Relaxed point defects in Ti4C3 (C2/m)

Each is one defect in a periodic cell, named by the atoms that it adds and removes. Nearby atoms may have rearranged, and its site needn't be the most stable one. Unless it was free, the lattice is the bulk crystal's, which may come from another functional.

Co in place of one Ti atom (C27CoTi35, net moment 1.2 μB), relaxed in r2SCAN:
63
Lattice="0 -9.2782 0 8.7688 0 4.6801 -8.0119 4.6391 4.6517" pbc="T T T"
C 0.008 0 0.094
C 2.331 0 1.246
C 2.299 -6.189 1.261
C 2.299 -3.089 1.261
Ti 0.356 -6.192 2.127
Ti 0.356 -3.086 2.127
Co 0.533 0 2.065
Ti 2.791 -7.731 2.537
Ti -2.804 -6.169 2.533
Ti 2.805 -4.639 2.539
Ti -2.804 -3.109 2.533
Ti 2.791 -1.547 2.537
Ti -2.784 0 2.538
C -4.732 -6.183 3.409
C 0.867 -4.639 3.412
C -4.732 -3.095 3.409
C 0.837 -1.522 3.376
C -4.714 0 3.415
C 0.837 1.522 3.376
Ti -0.919 -4.639 4.546
Ti -0.915 -1.544 4.542
Ti -6.513 0 4.544
Ti -0.915 1.544 4.542
Ti 4.676 -6.189 4.561
Ti -6.516 -3.097 4.561
Ti 4.676 -3.09 4.561
Ti 4.681 0 4.589
Ti -6.516 3.097 4.561
C 3.161 -4.639 4.671
C -2.419 -3.092 4.671
C 3.178 -1.544 4.67
C -2.414 0 4.673
Ti 1.641 0 4.728
C 3.178 1.544 4.67
C -2.419 3.092 4.671
Ti 7.27 -7.734 4.793
Ti 1.668 -6.189 4.765
Ti -3.924 -4.639 4.763
Ti 7.266 -4.639 4.795
Ti 1.668 -3.089 4.765
Ti -3.919 -1.549 4.768
Ti 7.27 -1.545 4.793
Ti -3.919 1.549 4.768
C 5.46 -4.639 5.919
C -0.111 -3.095 5.916
C 5.498 -1.548 5.938
C -0.112 0 5.891
C 5.498 1.548 5.938
C -0.111 3.095 5.916
Ti 3.523 -4.639 6.805
Ti -2.053 -3.089 6.802
Ti 3.531 -1.543 6.812
Ti -2.059 0 6.808
Ti 3.531 1.543 6.812
Ti -2.053 3.089 6.802
Ti 0.398 -4.639 7.217
Ti 0.398 -1.541 7.188
Ti 0.398 1.541 7.188
C -1.54 -4.639 8.081
C -1.535 -1.548 8.085
C -1.535 1.548 8.085
C 0.764 -1.556 9.324
C 0.764 1.556 9.324

Co in place of one C atom (C26CoTi36, net moment 0.4 μB), relaxed in r2SCAN:
63
Lattice="0 -9.2782 0 8.7688 0 4.6801 -8.0119 4.6391 4.6517" pbc="T T T"
C 2.102 0.002 1.152
C 2.33 -6.17 1.276
C 2.33 -3.104 1.276
Ti 0.368 -6.182 2.129
Ti 0.368 -3.092 2.129
Ti 0.321 0.002 2.326
Ti 2.802 -7.76 2.523
Ti -2.776 -6.181 2.514
Ti 2.824 -4.637 2.543
Ti -2.776 -3.093 2.514
Ti 2.802 -1.513 2.523
Ti -2.762 0.002 2.507
C -4.681 -6.193 3.405
C 0.877 -4.637 3.421
C -4.68 -3.081 3.405
C -4.687 0.002 3.412
C 0.889 -7.709 3.459
C 0.889 -1.564 3.459
Ti -0.934 -4.637 4.527
Ti -6.406 -2.913 4.514
Ti -6.49 0.002 4.54
Ti 4.677 0.002 4.539
Ti -6.407 2.917 4.514
Ti 4.653 -6.176 4.557
Ti 4.653 -3.097 4.557
Ti -0.909 -1.551 4.578
Ti -0.909 1.555 4.578
C 3.177 -7.724 4.664
C -2.416 -6.179 4.657
C 8.758 -6.159 4.68
Co -7.859 -4.637 4.726
C 3.165 -4.637 4.686
C -2.416 -3.094 4.657
C 8.758 -3.115 4.681
C 3.177 -1.55 4.664
C -2.385 0.002 4.661
Ti 7.202 -7.649 4.77
Ti 1.672 -6.18 4.782
Ti -3.94 -4.637 4.774
Ti 7.256 -4.637 4.794
Ti 1.672 -3.094 4.782
Ti 7.202 -1.625 4.77
Ti -3.883 -1.525 4.769
Ti 1.705 0.002 4.83
Ti -3.883 1.529 4.769
C 5.465 -4.637 5.922
C -0.126 -3.087 5.908
C 5.47 -1.542 5.906
C -0.112 0.002 5.931
C 5.47 1.547 5.907
C -0.126 3.092 5.908
Ti 3.535 -4.637 6.823
Ti -2.071 -3.108 6.794
Ti 3.56 -1.529 6.805
Ti -2.055 0.002 6.804
Ti 3.56 1.534 6.805
Ti -2.072 3.113 6.795
Ti 0.392 -4.637 7.119
Ti 0.391 -1.545 7.209
Ti 0.391 1.55 7.209
C -1.497 -4.637 8.091
C -1.563 -1.542 8.062
C -1.563 1.546 8.062
